Relaxed surfaces of GdYCu4 (Imm2)

Miller indices refer to the conventional cell with roughly a = 4.3 Å, b = 6.9 Å, c = 7.2 Å. A slab's termination, or an adsorbate's site, needn't be the most stable one. Unless it was free, the lattice is the bulk crystal's, which may come from another functional.

A (011) slab (48 Cu, 12 Gd and 12 Y atoms), relaxed in r2SCAN with the first 24 atoms held:
72
Lattice="8.5793 0 0 0 9.9828 0 0 0 28.274" pbc="T T F"
Cu 0 2.427 12.74
Cu 4.29 2.427 12.74
Gd 2.145 4.458 12.674
Gd 6.434 4.458 12.674
Cu 2.145 7.419 12.74
Cu 6.434 7.419 12.74
Gd 0 9.449 12.674
Gd 4.29 9.449 12.674
Cu 2.145 1.539 13.591
Cu 6.434 1.539 13.591
Cu 0 6.53 13.591
Cu 4.29 6.53 13.591
Cu 0 4.282 14.698
Cu 4.29 4.282 14.698
Cu 2.145 9.273 14.698
Cu 6.434 9.273 14.698
Cu 2.145 3.384 15.539
Cu 6.434 3.384 15.539
Cu 0 8.375 15.539
Cu 4.29 8.375 15.539
Y 0 1.369 15.6
Y 4.29 1.369 15.6
Y 2.145 6.36 15.6
Y 6.434 6.36 15.6
Gd 0.004 4.741 7.741
Gd 4.294 4.741 7.741
Gd 2.141 9.732 7.741
Gd 6.43 9.732 7.741
Cu 2.146 2.776 8.034
Cu 6.435 2.776 8.034
Cu -0.001 7.767 8.034
Cu 4.289 7.767 8.034
Cu 0 1.815 8.535
Cu 4.29 1.815 8.535
Cu 2.145 6.806 8.535
Cu 6.434 6.806 8.535
Cu 2.144 4.638 9.698
Cu 6.434 4.638 9.698
Cu 0.001 9.629 9.698
Cu 4.291 9.629 9.698
Cu 0.001 3.687 10.522
Cu 4.29 3.687 10.522
Cu 2.144 8.679 10.522
Cu 6.434 8.679 10.522
Y 2.145 1.654 10.642
Y 6.434 1.654 10.642
Y 0 6.646 10.642
Y 4.29 6.646 10.642
Gd 4.289 4.168 17.635
Gd 8.578 4.168 17.635
Gd 2.146 9.159 17.635
Gd 6.435 9.159 17.635
Cu 2.142 2.13 17.747
Cu 6.432 2.13 17.747
Cu 0.003 7.121 17.747
Cu 4.292 7.121 17.747
Cu 4.288 1.196 18.592
Cu 8.578 1.196 18.592
Cu 2.146 6.187 18.592
Cu 6.436 6.187 18.592
Cu 2.144 4.027 19.782
Cu 6.434 4.027 19.782
Cu 0.001 9.018 19.782
Cu 4.29 9.018 19.782
Cu 4.289 3.059 20.275
Cu 8.578 3.059 20.275
Cu 2.146 8.05 20.275
Cu 6.436 8.05 20.275
Y 2.141 1.098 20.519
Y 6.43 1.098 20.519
Y 0.004 6.089 20.519
Y 4.294 6.089 20.519

A (010) slab (32 Cu, 8 Gd and 8 Y atoms), relaxed in r2SCAN with the first 16 atoms held:
48
Lattice="7.248 0 0 0 8.5793 0 0 0 27.7677" pbc="T T F"
Cu 2.738 0 11.872
Cu 1.508 2.145 11.865
Cu 2.738 4.29 11.872
Cu 1.508 6.434 11.865
Gd 7.236 0 13.213
Y 4.243 2.145 13.213
Gd 7.236 4.29 13.213
Y 4.243 6.434 13.213
Cu 2.738 0 14.555
Cu 1.508 2.145 14.561
Cu 2.738 4.29 14.555
Cu 1.508 6.434 14.561
Cu 5.132 0 15.297
Cu 6.362 2.145 15.304
Cu 5.132 4.29 15.297
Cu 6.362 6.434 15.304
Cu 2.778 0.004 7.904
Cu 1.455 2.148 7.906
Cu 2.778 4.294 7.904
Cu 1.455 6.438 7.906
Cu 5.165 0.004 8.585
Cu 6.332 2.149 8.589
Cu 5.165 4.294 8.585
Cu 6.332 6.438 8.589
Y 0.611 0.003 9.756
Gd 3.626 2.149 9.767
Y 0.611 4.293 9.756
Gd 3.626 6.438 9.767
Cu 5.122 0.004 11.179
Cu 6.371 2.147 11.168
Cu 5.122 4.294 11.179
Cu 6.371 6.437 11.168
Y 0.556 0.001 16.65
Y 0.556 4.29 16.65
Gd 3.676 2.143 16.653
Gd 3.676 6.433 16.653
Cu 5.146 0.001 18.199
Cu 6.358 2.145 18.191
Cu 5.146 4.291 18.199
Cu 6.358 6.435 18.191
Cu 2.727 0 18.638
Cu 1.522 2.144 18.633
Cu 2.727 4.29 18.638
Cu 1.522 6.434 18.633
Gd 0.152 0.003 20.001
Y 4.096 2.144 19.991
Gd 0.152 4.293 20.001
Y 4.096 6.434 19.991

A (112) slab (64 Cu, 16 Gd and 16 Y atoms), relaxed in r2SCAN with the first 48 atoms held:
96
Lattice="11.2312 0 0 4.6775 14.8035 0 0 0 24.5007" pbc="T T F"
Cu 4.787 2.269 10.257
Cu 8.764 5.97 10.257
Cu 12.741 9.671 10.257
Cu 5.487 13.372 10.257
Y 2.177 3.601 10.542
Y 6.154 7.302 10.542
Y 10.131 11.003 10.542
Y 14.108 14.704 10.542
Cu 7.219 2.097 10.667
Cu 11.196 5.798 10.667
Cu 3.942 9.498 10.667
Cu 7.919 13.199 10.667
Cu 0.81 1.057 11.261
Cu 4.787 4.758 11.261
Cu 8.764 8.458 11.261
Cu 12.741 12.159 11.261
Gd 9.838 3.264 11.379
Gd 2.584 6.964 11.379
Gd 6.561 10.665 11.379
Gd 10.539 14.366 11.379
Cu 3.242 0.897 11.676
Cu 7.219 4.598 11.676
Cu 11.196 8.298 11.676
Cu 3.942 11.999 11.676
Cu 8.064 1.234 12.825
Cu 12.041 4.935 12.825
Cu 4.787 8.636 12.825
Cu 8.764 12.337 12.825
Y 5.454 2.566 13.109
Y 9.431 6.267 13.109
Y 13.408 9.967 13.109
Y 6.154 13.668 13.109
Cu 10.496 1.061 13.235
Cu 3.242 4.762 13.235
Cu 7.219 8.463 13.235
Cu 11.196 12.164 13.235
Cu 4.086 0.021 13.828
Cu 8.064 3.722 13.828
Cu 12.041 7.423 13.828
Cu 4.787 11.124 13.828
Gd 1.884 2.228 13.946
Gd 5.861 5.929 13.946
Gd 9.838 9.63 13.946
Gd 13.815 13.331 13.946
Cu 10.496 3.562 14.243
Cu 3.242 7.263 14.243
Cu 7.219 10.964 14.243
Cu 11.196 14.665 14.243
Cu 1.645 3.434 7.867
Cu 5.615 7.125 7.869
Cu 9.599 10.836 7.867
Cu 13.569 14.527 7.869
Y 6.23 0.832 8.117
Y 10.209 4.526 8.121
Y 2.953 8.234 8.117
Y 6.932 11.928 8.121
Cu 4.011 3.187 8.19
Cu 7.981 6.896 8.196
Cu 11.966 10.588 8.19
Cu 4.704 14.297 8.196
Cu 8.75 2.105 8.698
Cu 12.722 5.813 8.698
Cu 5.474 9.506 8.698
Cu 9.445 13.215 8.698
Gd 2.643 0.609 8.865
Gd 6.622 4.307 8.87
Gd 10.597 8.011 8.865
Gd 14.577 11.709 8.87
Cu 11.206 1.921 9.007
Cu 3.943 5.616 9.005
Cu 7.929 9.323 9.007
Cu 11.897 13.018 9.005
Cu 0.107 0.205 15.487
Cu 4.085 3.911 15.489
Cu 8.061 7.606 15.487
Cu 12.039 11.313 15.489
Y 8.664 1.509 15.6
Y 12.64 5.212 15.606
Y 5.387 8.911 15.6
Y 9.363 12.614 15.606
Cu 2.567 0.006 15.789
Cu 6.547 3.704 15.796
Cu 10.521 7.408 15.789
Cu 14.501 11.106 15.796
Cu 11.275 2.624 16.297
Cu 4.019 6.327 16.301
Cu 7.998 10.026 16.297
Cu 11.973 13.729 16.301
Gd 5.088 1.296 16.402
Gd 9.058 5 16.403
Gd 13.043 8.698 16.402
Gd 5.781 12.402 16.403
Cu 2.407 2.413 16.629
Cu 6.379 6.114 16.63
Cu 10.361 9.815 16.629
Cu 14.334 13.516 16.63

A (100) slab (32 Cu, 8 Gd and 8 Y atoms, net moment 2.2 μB), relaxed in r2SCAN:
48
Lattice="6.8646 0 0 0 7.248 0 0 0 30.3938" pbc="T T F"
Cu 1.261 1.458 7.747
Cu 5.603 1.458 7.747
Gd 3.432 3.541 7.812
Cu 2.17 6.425 7.754
Cu 4.694 6.425 7.754
Y 0 4.311 7.89
Cu 1.399 2.732 9.828
Cu 5.465 2.732 9.828
Cu 2.057 5.133 9.826
Cu 4.807 5.133 9.826
Gd 0 0.042 9.89
Y 3.432 0.577 9.904
Y 0 4.219 11.945
Cu 1.373 1.513 11.992
Cu 5.492 1.513 11.992
Gd 3.432 3.635 11.961
Cu 2.071 6.35 11.989
Cu 4.794 6.35 11.989
Y 3.432 0.612 14.111
Cu 1.343 2.743 14.127
Cu 5.522 2.743 14.127
Cu 2.076 5.124 14.129
Cu 4.789 5.124 14.129
Gd 0 7.241 14.113
Cu 1.357 1.5 16.264
Cu 5.508 1.5 16.264
Gd 3.432 3.617 16.28
Y 0 4.236 16.283
Cu 2.089 6.367 16.267
Cu 4.775 6.367 16.267
Gd 0 0.011 18.433
Y 3.432 0.595 18.449
Cu 1.362 2.726 18.405
Cu 5.503 2.726 18.405
Cu 2.06 5.137 18.402
Cu 4.805 5.137 18.402
Gd 3.432 3.666 20.504
Y 0 4.201 20.489
Cu 1.375 1.509 20.568
Cu 5.49 1.509 20.568
Cu 2.033 6.356 20.565
Cu 4.831 6.356 20.565
Y 3.432 0.687 22.504
Cu 1.262 2.801 22.64
Cu 5.603 2.801 22.64
Cu 2.171 5.082 22.647
Cu 4.694 5.082 22.647
Gd 0 7.165 22.582
